Relaxed structures from a DFT study of Ni on Pt's site in free-standing monolayer 1T-PtS2

They can include metastable forms and reference structures, such as a clean host or a free molecule. Learned potentials proposed many of the starting structures, and made any amorphous part.

A slab (NiPt24S50, charge +1, net moment 3 μB), relaxed in HSE06:
75
Lattice="17.6268 0 0 -8.8134 15.2653 0 0 0 18" pbc="T T F"
S 15.758 1.05 7.557
S 8.792 1.01 7.741
S 12.325 1.001 7.692
S 0.035 4.076 7.689
S 7.033 4.066 7.75
S 10.563 4.074 7.714
S 14.11 4.08 7.681
S -1.749 7.13 7.725
S 1.776 7.137 7.739
S 8.814 7.142 7.745
S 12.342 7.141 7.731
S 3.525 10.174 7.75
S 1.755 13.224 7.737
S 5.292 13.201 7.706
S 5.224 1.007 7.796
S 3.528 4.08 7.764
S 5.29 7.13 7.752
S -3.525 10.199 7.767
S 0.001 10.182 7.753
S 7.056 10.178 7.757
S 10.561 10.233 7.783
S -5.298 13.24 7.826
S -1.782 13.228 7.774
S 8.822 13.282 7.817
S 1.679 0.942 7.907
Ni 8.662 15.263 8.831
Pt 10.58 0.001 8.947
Pt 15.873 3.022 8.857
Pt 12.343 3.051 8.904
Pt -3.517 6.097 8.932
Pt 0.01 6.104 8.941
Pt 10.58 6.108 8.95
Pt 5.3 15.263 8.884
Pt 7.04 0.005 8.987
Pt 1.767 3.059 8.96
Pt 5.28 3.061 8.996
Pt 8.812 3.053 8.957
Pt 3.534 6.12 8.975
Pt 7.055 6.11 8.968
Pt -5.291 9.164 8.974
Pt -1.761 9.155 8.969
Pt 1.764 9.163 8.975
Pt 5.291 9.164 8.977
Pt 8.813 9.167 8.988
Pt -3.523 12.21 9.022
Pt 0 12.215 8.978
Pt 3.527 12.214 8.958
Pt 7.048 12.211 8.969
Pt -7.052 12.239 9.073
Pt -5.315 15.245 9.092
S -0.024 1.91 10.029
S 14.122 2.028 10.103
S -1.751 5.046 10.139
S 12.35 5.071 10.148
S 7.101 14.292 10.095
S 7.054 2.045 10.201
S 10.596 2.045 10.155
S 1.764 5.085 10.176
S 5.298 5.101 10.206
S 8.825 5.088 10.18
S -3.528 8.121 10.178
S -0.002 8.125 10.186
S 3.527 8.146 10.2
S 7.055 8.139 10.199
S 10.582 8.132 10.194
S -5.281 11.168 10.245
S -1.752 11.182 10.214
S 1.768 11.203 10.196
S 5.287 11.206 10.191
S 8.786 11.193 10.243
S 0.006 14.262 10.19
S 3.549 14.261 10.162
S 3.509 2.068 10.252
S -3.504 14.252 10.252
S -6.842 14.109 10.443

A slab (NiPt24S50), relaxed in HSE06:
75
Lattice="17.6268 0 0 -8.8134 15.2653 0 0 0 18" pbc="T T F"
S 1.683 0.97 7.813
S 5.269 1.013 7.786
S 8.813 1.017 7.783
S 12.356 1.013 7.778
S 15.948 0.969 7.804
S 0.002 4.055 7.768
S 3.513 4.057 7.783
S 7.046 4.068 7.789
S 10.579 4.069 7.787
S 14.113 4.059 7.778
S -1.763 7.119 7.77
S 1.763 7.118 7.771
S 5.287 7.124 7.784
S 8.813 7.13 7.789
S 12.339 7.126 7.783
S -3.531 10.181 7.774
S 0 10.177 7.769
S 3.531 10.179 7.771
S 7.057 10.194 7.783
S 10.571 10.196 7.786
S -5.303 13.239 7.776
S -1.769 13.233 7.774
S 1.767 13.233 7.77
S 5.303 13.236 7.768
S 8.816 13.323 7.813
Ni 0.001 -0.001 8.999
Pt 3.49 0 9.005
Pt 7.042 0 9.002
Pt 10.585 0 8.998
Pt 14.137 0 8.994
Pt -1.745 3.023 8.994
Pt 1.746 3.024 8.999
Pt 5.279 3.048 9.01
Pt 12.348 3.048 9.004
Pt 8.813 3.051 9.009
Pt -3.521 6.099 8.999
Pt 0 6.096 8.99
Pt 3.521 6.098 9
Pt 7.049 6.107 9.01
Pt 10.578 6.107 9.009
Pt -5.292 9.167 9.002
Pt -1.764 9.158 8.992
Pt 1.765 9.158 8.991
Pt 5.293 9.167 9
Pt 8.813 9.17 9.01
Pt -7.068 12.242 9.005
Pt -3.534 12.217 8.996
Pt 0 12.214 8.992
Pt 3.535 12.217 8.99
Pt 7.068 12.241 9
S -0.002 1.942 10.185
S 3.51 2.029 10.232
S 7.046 2.033 10.23
S 10.583 2.033 10.227
S 14.117 2.026 10.223
S -1.757 5.069 10.214
S 1.756 5.071 10.217
S 5.283 5.086 10.23
S 8.814 5.088 10.232
S 12.344 5.084 10.227
S -3.526 8.14 10.218
S 0 8.136 10.212
S 3.527 8.141 10.217
S 7.05 8.147 10.23
S 10.576 8.147 10.23
S -5.301 11.207 10.222
S -1.766 11.197 10.214
S 1.768 11.197 10.212
S 5.3 11.209 10.217
S 8.812 11.211 10.232
S 0.001 14.249 10.218
S -7.135 14.296 10.193
S -3.542 14.252 10.221
S 3.545 14.253 10.214
S 7.131 14.296 10.185

A slab (NiPt24S50, charge -1, net moment 1 μB), relaxed in HSE06:
75
Lattice="17.6268 0 0 -8.8134 15.2653 0 0 0 18" pbc="T T F"
S 15.79 1.061 7.676
S 1.718 0.957 7.835
S 5.28 1.022 7.786
S 8.81 1.027 7.778
S 12.328 1.021 7.762
S 0.004 4.053 7.761
S 3.523 4.056 7.787
S 7.044 4.072 7.797
S 10.564 4.077 7.784
S 14.093 4.078 7.762
S -1.768 7.118 7.763
S 1.769 7.115 7.76
S 5.292 7.121 7.785
S 8.809 7.129 7.797
S 12.329 7.122 7.778
S -3.532 10.179 7.776
S 0.002 10.176 7.757
S 3.536 10.176 7.761
S 7.062 10.186 7.787
S 10.568 10.182 7.786
S -5.296 13.235 7.808
S -1.768 13.234 7.776
S 1.765 13.237 7.763
S 5.305 13.235 7.761
S 8.843 13.299 7.836
Ni 0 0 9
Pt 7.047 -0.001 9.005
Pt 10.58 0.001 8.995
Pt 14.121 0.01 8.967
Pt 1.745 3.023 9
Pt 5.278 3.047 9.02
Pt 15.865 3.032 8.967
Pt 8.81 3.053 9.014
Pt 12.339 3.053 8.991
Pt -3.524 6.102 8.995
Pt 0 6.095 8.98
Pt 3.52 6.098 9
Pt 7.047 6.108 9.02
Pt 10.574 6.109 9.014
Pt -5.289 9.163 9.005
Pt -1.761 9.156 8.986
Pt 1.766 9.157 8.98
Pt 5.293 9.168 9
Pt 8.813 9.171 9.02
Pt -7.052 12.234 9.033
Pt -3.526 12.213 9.01
Pt 0.004 12.212 8.986
Pt 3.535 12.218 8.98
Pt 7.068 12.242 9
Pt -5.307 15.256 9.033
S -0.03 1.966 10.164
S 3.508 2.031 10.239
S 7.048 2.028 10.238
S 10.581 2.031 10.224
S 14.109 2.031 10.192
S -1.755 5.084 10.214
S 1.751 5.079 10.213
S 5.277 5.09 10.239
S 8.812 5.089 10.243
S 12.345 5.086 10.224
S -3.516 8.143 10.222
S 0.004 8.136 10.203
S 3.521 8.144 10.215
S 10.581 8.147 10.238
S 7.044 8.15 10.24
S -5.279 11.187 10.238
S -1.751 11.188 10.216
S 1.769 11.193 10.203
S 5.29 11.209 10.213
S 8.809 11.212 10.239
S -3.515 14.244 10.238
S 0.003 14.239 10.222
S 3.534 14.243 10.214
S 7.095 14.308 10.164
S -6.976 14.204 10.324

A slab (NiPt24S50, charge -1, net moment 1 μB), relaxed in HSE06:
75
Lattice="17.6268 0 0 -8.8134 15.2653 0 0 0 18" pbc="T T F"
S 8.814 13.141 7.674
S 1.685 1.008 7.839
S 5.274 1.023 7.787
S 8.813 1.022 7.786
S 12.353 1.023 7.787
S 15.939 1.01 7.835
S 0 4.062 7.809
S 3.525 4.061 7.787
S 7.048 4.064 7.798
S 10.578 4.064 7.797
S 14.102 4.061 7.786
S -1.764 7.117 7.777
S 1.764 7.117 7.777
S 5.294 7.116 7.778
S 8.813 7.11 7.784
S 12.333 7.116 7.778
S -3.533 10.176 7.763
S 0 10.179 7.758
S 3.533 10.175 7.763
S 7.048 10.165 7.762
S 10.579 10.165 7.762
S -5.301 13.243 7.761
S -1.767 13.24 7.761
S 1.767 13.24 7.761
S 5.301 13.242 7.76
Ni 0 0 9
Pt 3.49 0 9.001
Pt 7.041 0 9.001
Pt 10.586 0 9
Pt 14.137 0 9
Pt -1.745 3.042 9.034
Pt 1.745 3.042 9.034
Pt 5.278 3.047 9.021
Pt 8.813 3.049 9.02
Pt 12.349 3.047 9.02
Pt -3.522 6.103 9.006
Pt 0 6.106 9.01
Pt 3.522 6.103 9.006
Pt 7.049 6.103 9.014
Pt 10.578 6.103 9.014
Pt -5.291 9.162 8.995
Pt -1.764 9.163 8.987
Pt 1.764 9.163 8.987
Pt 5.291 9.162 8.995
Pt 8.814 9.159 8.99
Pt -3.535 12.218 8.981
Pt 0 12.217 8.981
Pt 3.536 12.218 8.98
Pt 7.069 12.223 8.966
Pt 10.558 12.224 8.967
S 3.512 2.023 10.24
S 7.047 2.026 10.24
S 10.581 2.026 10.24
S 14.115 2.023 10.239
S -1.765 5.1 10.239
S 1.765 5.1 10.239
S 5.281 5.09 10.238
S 8.813 5.087 10.243
S 12.346 5.09 10.238
S -3.519 8.149 10.223
S 3.519 8.149 10.222
S 7.05 8.148 10.224
S 10.577 8.148 10.224
S 0 8.155 10.217
S -5.288 11.204 10.214
S -1.765 11.201 10.203
S 1.765 11.201 10.203
S 5.289 11.204 10.214
S 8.814 11.203 10.191
S -3.539 14.242 10.214
S 0 14.243 10.215
S 3.54 14.242 10.213
S -7.126 14.255 10.165
S 7.129 14.257 10.162
S 0 2.123 10.326

A slab (NiPt24S50, charge -2, net moment 2 μB), relaxed in HSE06:
75
Lattice="17.6268 0 0 -8.8134 15.2653 0 0 0 18" pbc="T T F"
S 0 10.177 7.744
S 1.813 1.046 7.753
S 5.299 1.031 7.774
S 8.813 1.035 7.777
S 12.327 1.031 7.773
S 15.815 1.046 7.752
S 0 4.058 7.782
S 3.543 4.074 7.774
S 7.057 4.075 7.798
S 10.569 4.075 7.798
S 14.084 4.074 7.773
S -1.771 7.116 7.761
S 1.772 7.116 7.761
S 5.303 7.115 7.777
S 8.813 7.116 7.798
S 12.324 7.115 7.777
S -3.537 10.174 7.761
S 3.537 10.173 7.761
S 7.057 10.16 7.774
S 10.57 10.16 7.774
S -5.299 13.236 7.783
S -1.765 13.242 7.761
S 1.765 13.242 7.76
S 5.299 13.236 7.782
S 8.814 13.172 7.753
Ni 0 0 9.001
Pt 3.514 0 9.001
Pt 7.049 0 9
Pt 10.577 0 9
Pt 14.113 0 8.999
Pt -1.757 3.043 9
Pt 1.757 3.043 9
Pt 5.284 3.051 9.013
Pt 8.813 3.053 9.023
Pt 12.343 3.051 9.012
Pt -3.525 6.105 9
Pt 0 6.101 8.987
Pt 3.525 6.105 9
Pt 7.05 6.106 9.023
Pt 10.576 6.106 9.023
Pt -5.289 9.16 9
Pt -1.763 9.159 8.977
Pt 1.763 9.159 8.977
Pt 5.289 9.16 9
Pt 8.814 9.164 9.013
Pt -7.056 12.222 9.001
Pt -3.53 12.215 8.988
Pt 0 12.213 8.977
Pt 3.53 12.215 8.987
Pt 7.057 12.223 9
S 3.514 2.029 10.218
S 7.048 2.024 10.24
S 10.579 2.024 10.239
S 14.113 2.029 10.217
S 0 2.093 10.248
S -1.756 5.105 10.226
S 1.756 5.105 10.226
S 5.277 5.092 10.239
S 12.35 5.092 10.239
S 0 8.149 10.202
S 7.042 8.15 10.239
S 10.585 8.15 10.24
S -3.51 8.15 10.223
S 3.51 8.15 10.223
S -5.27 11.192 10.227
S -1.756 11.191 10.202
S 1.756 11.191 10.202
S 5.27 11.192 10.226
S 8.813 11.207 10.218
S -7.001 14.219 10.249
S -3.514 14.234 10.227
S 0 14.23 10.223
S 3.514 14.234 10.226
S 7 14.219 10.248
S 8.814 5.088 10.256

A slab (NiPt24S50, charge +2), relaxed in rev-vdW-DF2:
75
Lattice="17.756 0 0 -8.878 15.3771 0 0 0 18" pbc="T T F"
S 1.549 0.34 7.549
S 9.356 13.863 7.549
S 5.319 1.006 7.827
S 10.667 10.267 7.826
S -5.223 13.267 7.816
S 8.886 1.005 7.918
S -0.013 4.06 7.919
S 3.5 4.061 7.89
S 7.087 4.102 7.893
S 10.663 4.095 7.916
S 1.765 7.184 7.922
S 5.302 7.19 7.924
S 8.869 7.188 7.893
S 12.45 7.179 7.917
S -3.517 10.255 7.935
S 3.539 10.256 7.922
S 7.111 10.316 7.89
S -1.762 13.296 7.935
S 5.355 13.359 7.92
S 12.444 1.018 7.955
S 16.025 0.999 7.986
S 14.218 4.091 7.955
S -1.754 7.166 7.96
S 0.012 10.245 7.962
S 1.795 13.313 7.96
Pt -7.089 12.38 9.003
Pt -5.388 15.325 9.002
Pt 5.305 3.048 9.109
Pt 8.87 3.074 9.142
Pt 7.097 6.154 9.14
Pt 10.65 6.158 9.142
Pt -5.333 9.242 9.132
Pt 8.891 9.259 9.109
Pt -1.793 15.374 9.133
Pt 10.656 -0.001 9.185
Pt 14.224 0.01 9.198
Ni 17.711 0.025 9.155
Pt 1.752 3.046 9.174
Pt 12.425 3.077 9.185
Pt 15.981 3.053 9.197
Pt -3.549 6.149 9.184
Pt 0.011 6.133 9.187
Pt 3.539 6.136 9.157
Pt -1.772 9.222 9.196
Pt 1.783 9.222 9.194
Pt 5.334 9.245 9.157
Pt -3.544 12.298 9.175
Pt 0.006 12.3 9.196
Pt 3.572 12.301 9.187
Pt 7.116 12.337 9.174
S 3.515 1.969 10.312
S 8.93 11.348 10.313
S -7.161 14.385 10.326
S 0.014 1.937 10.363
S 7.074 2.049 10.363
S 10.634 2.059 10.41
S -1.772 5.108 10.437
S 1.783 5.064 10.355
S 5.324 5.089 10.378
S 8.869 5.131 10.375
S 12.412 5.138 10.41
S -3.579 8.214 10.415
S 0.007 8.182 10.439
S 3.582 8.184 10.405
S 7.133 8.222 10.377
S 10.64 8.225 10.362
S -5.42 11.307 10.35
S -1.783 11.281 10.447
S 1.796 11.28 10.439
S 5.384 11.3 10.355
S -3.625 14.417 10.351
S -0.025 14.37 10.416
S 3.568 14.358 10.438
S 7.207 14.396 10.364
S 14.2 2.053 10.451

A slab (NiPt24S50, charge +1, net moment 1 μB), relaxed in rev-vdW-DF2:
75
Lattice="17.756 0 0 -8.878 15.3771 0 0 0 18" pbc="T T F"
S 0 4.084 7.744
S 0 10.251 7.743
S 3.553 10.252 7.75
S -5.34 13.335 7.745
S 5.341 13.336 7.743
S 1.681 0.97 7.79
S 5.305 1.023 7.774
S 8.878 1.025 7.763
S 12.451 1.023 7.774
S 16.076 0.97 7.791
S 3.538 4.083 7.774
S 7.099 4.098 7.765
S 10.657 4.099 7.765
S 14.218 4.082 7.774
S -1.777 7.173 7.751
S 1.777 7.173 7.751
S 5.327 7.176 7.762
S 8.878 7.18 7.764
S 12.429 7.176 7.763
S -3.554 10.252 7.752
S 7.111 10.271 7.772
S 10.645 10.271 7.773
S -1.777 13.329 7.752
S 1.776 13.329 7.75
S 8.879 13.436 7.789
Ni 0 0 9
Pt 3.507 0 9.001
Pt 7.093 0 9.001
Pt 10.663 0 9
Pt 14.249 0 9
Pt -1.753 3.036 9.001
Pt 1.754 3.037 9
Pt 5.322 3.073 9.01
Pt 8.878 3.078 9.011
Pt 12.434 3.072 9.01
Pt -3.546 6.142 9.001
Pt 0 6.145 8.99
Pt 3.546 6.142 9
Pt 7.105 6.149 9.01
Pt 10.651 6.15 9.011
Pt -5.332 9.235 9
Pt -1.773 9.228 8.99
Pt 1.773 9.228 8.989
Pt 5.332 9.235 8.998
Pt 8.878 9.232 9.009
Pt -7.124 12.34 9
Pt -3.556 12.304 8.991
Pt 0 12.299 8.99
Pt 3.556 12.305 8.989
Pt 7.125 12.34 8.998
S 0.001 1.939 10.21
S 7.101 2.048 10.25
S 10.655 2.048 10.249
S -1.767 5.105 10.226
S 1.767 5.106 10.227
S 5.324 5.126 10.249
S 12.432 5.125 10.249
S -3.551 8.201 10.238
S 0 8.197 10.235
S 3.551 8.202 10.236
S 7.101 8.204 10.248
S 10.654 8.204 10.249
S -5.34 11.294 10.227
S -1.779 11.278 10.236
S 1.779 11.278 10.235
S 5.34 11.294 10.225
S -7.197 14.406 10.21
S -3.573 14.355 10.227
S 0 14.352 10.238
S 3.573 14.354 10.226
S 7.198 14.406 10.209
S 3.537 2.042 10.257
S 14.219 2.042 10.257
S 8.878 5.126 10.257
S 8.878 11.293 10.255

A slab (NiPt24S50), relaxed in rev-vdW-DF2:
75
Lattice="17.756 0 0 -8.878 15.3771 0 0 0 18" pbc="T T F"
S -0.001 4.084 7.75
S 1.69 0.978 7.795
S 5.308 1.02 7.76
S 8.878 1.022 7.761
S 12.448 1.02 7.762
S 16.065 0.977 7.797
S 3.538 4.088 7.76
S 7.098 4.097 7.763
S 10.659 4.097 7.764
S 14.219 4.087 7.761
S -1.775 7.171 7.751
S 1.775 7.171 7.751
S 5.325 7.177 7.761
S 8.878 7.182 7.764
S 12.431 7.177 7.761
S -3.556 10.255 7.752
S 0 10.252 7.75
S 3.555 10.255 7.752
S 7.108 10.269 7.761
S 10.649 10.27 7.762
S -5.342 13.335 7.75
S -1.781 13.329 7.752
S 1.781 13.329 7.752
S 5.341 13.335 7.751
S 8.878 13.424 7.796
Ni -0.001 0.001 9.001
Pt 3.514 0.001 8.999
Pt 7.092 0 8.998
Pt 10.663 0 8.999
Pt 14.241 0 9.001
Pt -1.758 3.046 9.001
Pt 1.758 3.046 8.998
Pt 5.317 3.07 9.005
Pt 8.878 3.073 9.005
Pt 12.439 3.07 9.006
Pt -3.546 6.142 8.999
Pt 0 6.14 8.991
Pt 3.546 6.143 8.998
Pt 7.101 6.152 9.005
Pt 10.655 6.152 9.005
Pt -5.332 9.235 8.999
Pt -1.777 9.226 8.992
Pt 1.777 9.226 8.992
Pt 5.332 9.235 8.999
Pt 8.878 9.237 9.007
Pt -7.12 12.332 9.001
Pt -3.561 12.307 8.992
Pt 0 12.304 8.992
Pt 3.561 12.307 8.993
Pt 7.12 12.332 9.001
S 0 1.953 10.204
S 3.537 2.043 10.248
S 7.097 2.049 10.245
S 10.658 2.048 10.246
S 14.219 2.042 10.25
S -1.77 5.109 10.237
S 1.771 5.108 10.237
S 5.323 5.122 10.245
S 8.878 5.125 10.247
S 12.434 5.122 10.246
S -3.553 8.2 10.236
S 0 8.195 10.233
S 3.553 8.2 10.236
S 7.103 8.206 10.246
S 10.653 8.206 10.246
S -5.34 11.29 10.238
S -1.781 11.28 10.234
S 1.78 11.28 10.234
S 5.34 11.29 10.238
S -7.187 14.401 10.205
S -3.571 14.358 10.237
S 0 14.355 10.236
S 3.569 14.357 10.238
S 7.187 14.401 10.206
S 8.878 11.292 10.25

A slab (NiPt24S50, charge -1, net moment 1 μB), relaxed in rev-vdW-DF2:
75
Lattice="17.756 0 0 -8.878 15.3771 0 0 0 18" pbc="T T F"
S 12.423 1.029 7.74
S 15.935 1.051 7.677
S 0.004 4.08 7.741
S 14.198 4.104 7.74
S -1.78 7.17 7.744
S 1.78 7.167 7.742
S 0.002 10.25 7.74
S 3.561 10.252 7.743
S 1.778 13.334 7.745
S 5.347 13.334 7.742
S 1.708 0.951 7.825
S 5.311 1.025 7.769
S 8.874 1.034 7.756
S 3.546 4.084 7.767
S 7.093 4.101 7.775
S 10.643 4.106 7.761
S 5.329 7.175 7.765
S 8.873 7.184 7.776
S 12.42 7.175 7.756
S -3.557 10.253 7.759
S 7.114 10.264 7.767
S 10.646 10.265 7.769
S -5.335 13.331 7.785
S -1.78 13.331 7.759
S 8.907 13.422 7.827
Ni -0.001 0 8.999
Pt 7.099 -0.001 9.006
Pt 10.657 0.001 8.994
Pt 14.23 0.009 8.969
Pt 1.755 3.04 8.999
Pt 15.985 3.049 8.969
Pt 5.315 3.068 9.019
Pt 8.874 3.076 9.011
Pt 12.43 3.075 8.99
Pt -3.551 6.147 8.994
Pt 0 6.137 8.98
Pt 3.546 6.141 9
Pt 7.098 6.153 9.017
Pt 10.651 6.154 9.011
Pt -5.327 9.23 9.007
Pt -1.773 9.223 8.989
Pt 1.78 9.224 8.983
Pt 5.332 9.236 9
Pt 8.878 9.24 9.02
Pt -7.107 12.328 9.031
Pt -3.552 12.302 9.01
Pt 0.004 12.301 8.989
Pt 3.563 12.309 8.981
Pt 7.123 12.337 9.001
Pt -5.352 15.368 9.03
S -0.03 1.954 10.172
S 10.658 2.047 10.241
S 14.213 2.046 10.216
S -1.768 5.112 10.231
S 1.764 5.112 10.232
S 12.435 5.124 10.241
S -3.542 8.202 10.245
S 0.005 8.193 10.225
S 3.549 8.202 10.235
S -1.765 11.271 10.239
S 1.785 11.276 10.225
S 5.332 11.293 10.233
S 0.004 14.344 10.245
S 3.567 14.352 10.231
S 7.17 14.426 10.174
S 3.531 2.043 10.258
S 7.099 2.044 10.255
S 5.317 5.125 10.257
S 8.876 5.127 10.26
S 7.098 8.21 10.258
S 10.658 8.207 10.256
S -5.321 11.274 10.26
S 8.874 11.298 10.259
S -7.057 14.326 10.323
S -3.546 14.348 10.26

A slab (NiPt24S50, charge -2, net moment 2 μB), relaxed in rev-vdW-DF2:
75
Lattice="17.756 0 0 -8.878 15.3771 0 0 0 18" pbc="T T F"
S 8.878 1.039 7.75
S -1.782 7.17 7.749
S 1.782 7.17 7.749
S 5.339 7.169 7.75
S 12.417 7.169 7.75
S -3.56 10.249 7.749
S 3.56 10.249 7.75
S 0 10.252 7.737
S -1.778 13.335 7.749
S 1.778 13.336 7.75
S 1.764 1.02 7.761
S 5.322 1.032 7.753
S 12.434 1.032 7.755
S 15.991 1.019 7.763
S 0 4.083 7.759
S 3.555 4.094 7.753
S 7.103 4.1 7.768
S 10.654 4.1 7.769
S 14.201 4.093 7.755
S 8.878 7.176 7.769
S 7.111 10.251 7.754
S 10.645 10.251 7.754
S -5.343 13.335 7.758
S 5.342 13.336 7.76
S 8.877 13.339 7.762
Ni -0.001 0 9
Pt 3.522 0 8.997
Pt 7.101 0 8.999
Pt 10.655 0 9
Pt 14.233 0 9.001
Pt -1.762 3.052 9
Pt 1.762 3.052 8.998
Pt 5.319 3.071 9.007
Pt 8.878 3.074 9.012
Pt 12.438 3.071 9.009
Pt 0 6.142 8.991
Pt -3.551 6.15 9
Pt 3.551 6.15 8.999
Pt 7.102 6.151 9.012
Pt 10.655 6.151 9.013
Pt -5.327 9.227 9
Pt -1.777 9.226 8.987
Pt 1.776 9.226 8.988
Pt 5.327 9.227 9
Pt 8.878 9.235 9.009
Pt -7.117 12.325 8.999
Pt -3.559 12.306 8.991
Pt 0 12.303 8.988
Pt 3.559 12.306 8.992
Pt 7.116 12.325 9
S 0.001 2.039 10.236
S 3.535 2.041 10.239
S 7.1 2.042 10.25
S 14.221 2.041 10.241
S -1.767 5.126 10.245
S 1.767 5.126 10.245
S 5.318 5.128 10.25
S -3.539 8.208 10.25
S 0 8.201 10.231
S -5.323 11.284 10.245
S -1.776 11.277 10.231
S 1.776 11.277 10.232
S 5.324 11.284 10.245
S 8.878 11.294 10.24
S -3.557 14.345 10.244
S 0 14.339 10.25
S 3.556 14.345 10.246
S -7.113 14.358 10.235
S 7.113 14.357 10.237
S 10.656 2.041 10.25
S 8.878 5.125 10.263
S 12.438 5.128 10.251
S 3.54 8.208 10.25
S 7.096 8.207 10.251
S 10.66 8.207 10.251
